Relaxed structures from a DFT study of the aqueous cleavage of the Zr-O bond of Zr(OH)3-OSi(OH)3 (a cluster model of a silicate of Zr) by H3PO4; 3 further explicit waters

They can include metastable forms and fragments. Learned potentials proposed many of the starting structures.

The reactants' complex (15 H, 14 O, 1 P, 1 Si and 1 Zr atoms, singlet), relaxed in B3LYP-D4 in a continuum of water:
32
pbc="F F F"
O -3.004 2.506 -1.967
Si -1.806 1.467 -1.553
O -2.435 -0.064 -1.703
O -0.633 1.546 -2.686
O -1.273 1.731 -0.06
Zr -0.3 1.268 1.645
O 1.47 0.939 0.236
O 0.489 2.994 2.214
O -1.804 1.212 2.932
O -0.738 -2.004 -2.468
P 0.705 -1.802 -1.828
O 0.75 -2.327 -0.417
O 1.143 -0.366 -2.005
O 1.604 -2.793 -2.698
O 1.134 0.117 2.983
O -0.769 -0.93 1.216
O 2.475 -1.704 1.621
H -2.926 3.433 -1.696
H -3.062 -0.375 -1.032
H 0.094 0.884 -2.561
H 2.301 0.627 0.628
H 1.282 3.497 1.982
H -2.511 0.596 3.165
H -1.408 -1.317 -2.192
H 1.368 0.44 -0.631
H 1.71 -2.531 -3.629
H 1.659 -0.613 2.528
H 1.773 0.654 3.476
H -1.69 -1.106 0.971
H -0.203 -1.481 0.599
H 2.685 -2.528 2.085
H 1.92 -1.97 0.847

The products' complex (15 H, 14 O, 1 P, 1 Si and 1 Zr atoms, singlet), relaxed in B3LYP-D4 in a continuum of water:
32
pbc="F F F"
O -0.252 2.499 -1.294
Si -0.283 3.057 0.236
O -0.335 4.688 0.354
O 1.145 2.498 0.87
O -1.584 2.551 1.062
Zr 1.06 -1.355 -0.969
O 0.433 -2.95 0.603
O 1.484 0.336 -1.89
O 1.476 -2.701 -2.34
O -2.418 0.105 0.499
P -2.223 -0.286 -0.958
O -3.387 -1.316 -1.391
O -0.969 -1.187 -1.121
O -2.204 0.888 -1.909
O 3.173 -1.804 -0.232
O 1.209 -0.203 0.969
O -0.923 -1.269 2.212
H -1.034 1.935 -1.598
H 0.414 5.208 0.025
H 1.442 2.86 1.719
H -0.137 -2.545 1.307
H 1.014 1.178 -1.716
H 1.987 -3.5 -2.517
H -1.277 -1.291 3.113
H -4.276 -0.923 -1.373
H 1.147 -3.42 1.064
H 3.628 -2.62 -0.495
H 3.438 -1.61 0.682
H 1.251 0.786 0.934
H 0.508 -0.447 1.625
H -1.584 -0.783 1.642
H -1.923 1.624 0.889

An intermediate (15 H, 14 O, 1 P, 1 Si and 1 Zr atoms, singlet), relaxed in B3LYP-D4 in a continuum of water:
32
pbc="F F F"
O 2.546 -1.821 1.321
Si 2.408 -1.127 -0.158
O 1.728 -2.107 -1.271
O 3.933 -0.897 -0.727
O 1.567 0.258 -0.027
Zr 0.037 1.488 0.186
O 0.157 1.087 2.37
O -1.858 2.654 0.764
O 0.875 3.275 0.26
O -1.58 -2.24 1.049
P -1.728 -1.471 -0.237
O -0.935 -2.003 -1.421
O -3.303 -1.566 -0.597
O -1.443 0.046 -0.044
O 0.252 -1.479 2.754
O -0.662 -0.274 -3.428
O -0.293 1.82 -1.968
H 1.756 -1.753 1.913
H -0.425 1.019 -2.588
H 4.579 -0.491 -0.131
H 0.182 0.107 2.623
H -1.819 3.503 1.232
H 0.704 4.221 0.172
H -0.477 -1.817 2.145
H -0.48 1.525 2.957
H -3.53 -1.169 -1.454
H 0.102 -1.871 3.627
H -2.654 2.192 1.075
H 0.141 -0.514 -3.915
H -0.764 -0.972 -2.721
H 0.732 -2.098 -1.329
H 0.252 2.475 -2.432

An intermediate (15 H, 14 O, 1 P, 1 Si and 1 Zr atoms, singlet), relaxed in B3LYP-D4 in a continuum of water:
32
pbc="F F F"
O 1.187 2.649 -2.29
Si 0.047 1.964 -1.347
O -0.009 2.895 -0.03
O -1.398 1.809 -2.118
O 0.41 0.386 -1.026
Zr -0.685 -1.552 -0.412
O 0.694 -2.479 -1.498
O -1.968 -3.02 -0.201
O -1.906 -0.821 -2.19
O 1.607 -2.292 3.373
P 1.528 -1.134 2.243
O 2.82 -1.262 1.478
O 1.264 0.191 2.918
O 0.3 -1.535 1.359
O 2.834 -0.321 -0.969
O -0.762 1.636 2.19
O -2.029 -0.035 0.622
H 1.295 2.336 -3.201
H -0.306 2.503 0.838
H -1.995 2.566 -2.225
H 1.578 -2.133 -1.693
H -2.908 -3.2 -0.071
H -1.917 0.162 -2.309
H -2.824 -1.13 -2.255
H -1.166 2.072 2.955
H 0.869 -2.264 4.004
H 3.469 0.407 -1.041
H 2.904 -0.666 -0.026
H 0.019 1.089 2.528
H -2.734 0.423 0.14
H -1.643 0.612 1.286
H 1.425 0.145 -1.03

An intermediate (15 H, 14 O, 1 P, 1 Si and 1 Zr atoms, singlet), relaxed in B3LYP-D4 in a continuum of water:
32
pbc="F F F"
O 3.683 -2.344 -1.428
Si 2.545 -1.645 -0.479
O 3.353 -0.422 0.255
O 2.028 -2.753 0.623
O 1.282 -1.11 -1.343
Zr -0.473 -0.182 -1.557
O -1.21 -1.018 -3.164
O 0.107 1.607 -2.296
O -1.382 -1.782 -0.202
O 0.061 0.723 0.58
P 0.401 0.102 2.034
O -0.667 0.803 3.012
O 0.011 -1.347 1.97
O 1.801 0.473 2.394
O -3.169 0.802 1.569
O 0.928 2.99 -0.158
O -2.453 0.734 -0.967
H 3.392 -2.949 -2.125
H 2.916 -0.031 1.048
H 1.286 -2.435 1.187
H -2.016 -1.036 -3.696
H -0.328 2.062 -3.032
H -2.344 -1.794 -0.078
H 0.448 1.668 0.413
H -0.441 1.713 3.274
H -0.966 -1.746 0.709
H -3.658 0.007 1.832
H -2.376 0.814 2.144
H 1.894 3.055 -0.103
H 0.73 2.68 -1.081
H -2.654 1.609 -1.335
H -2.727 0.754 0.002
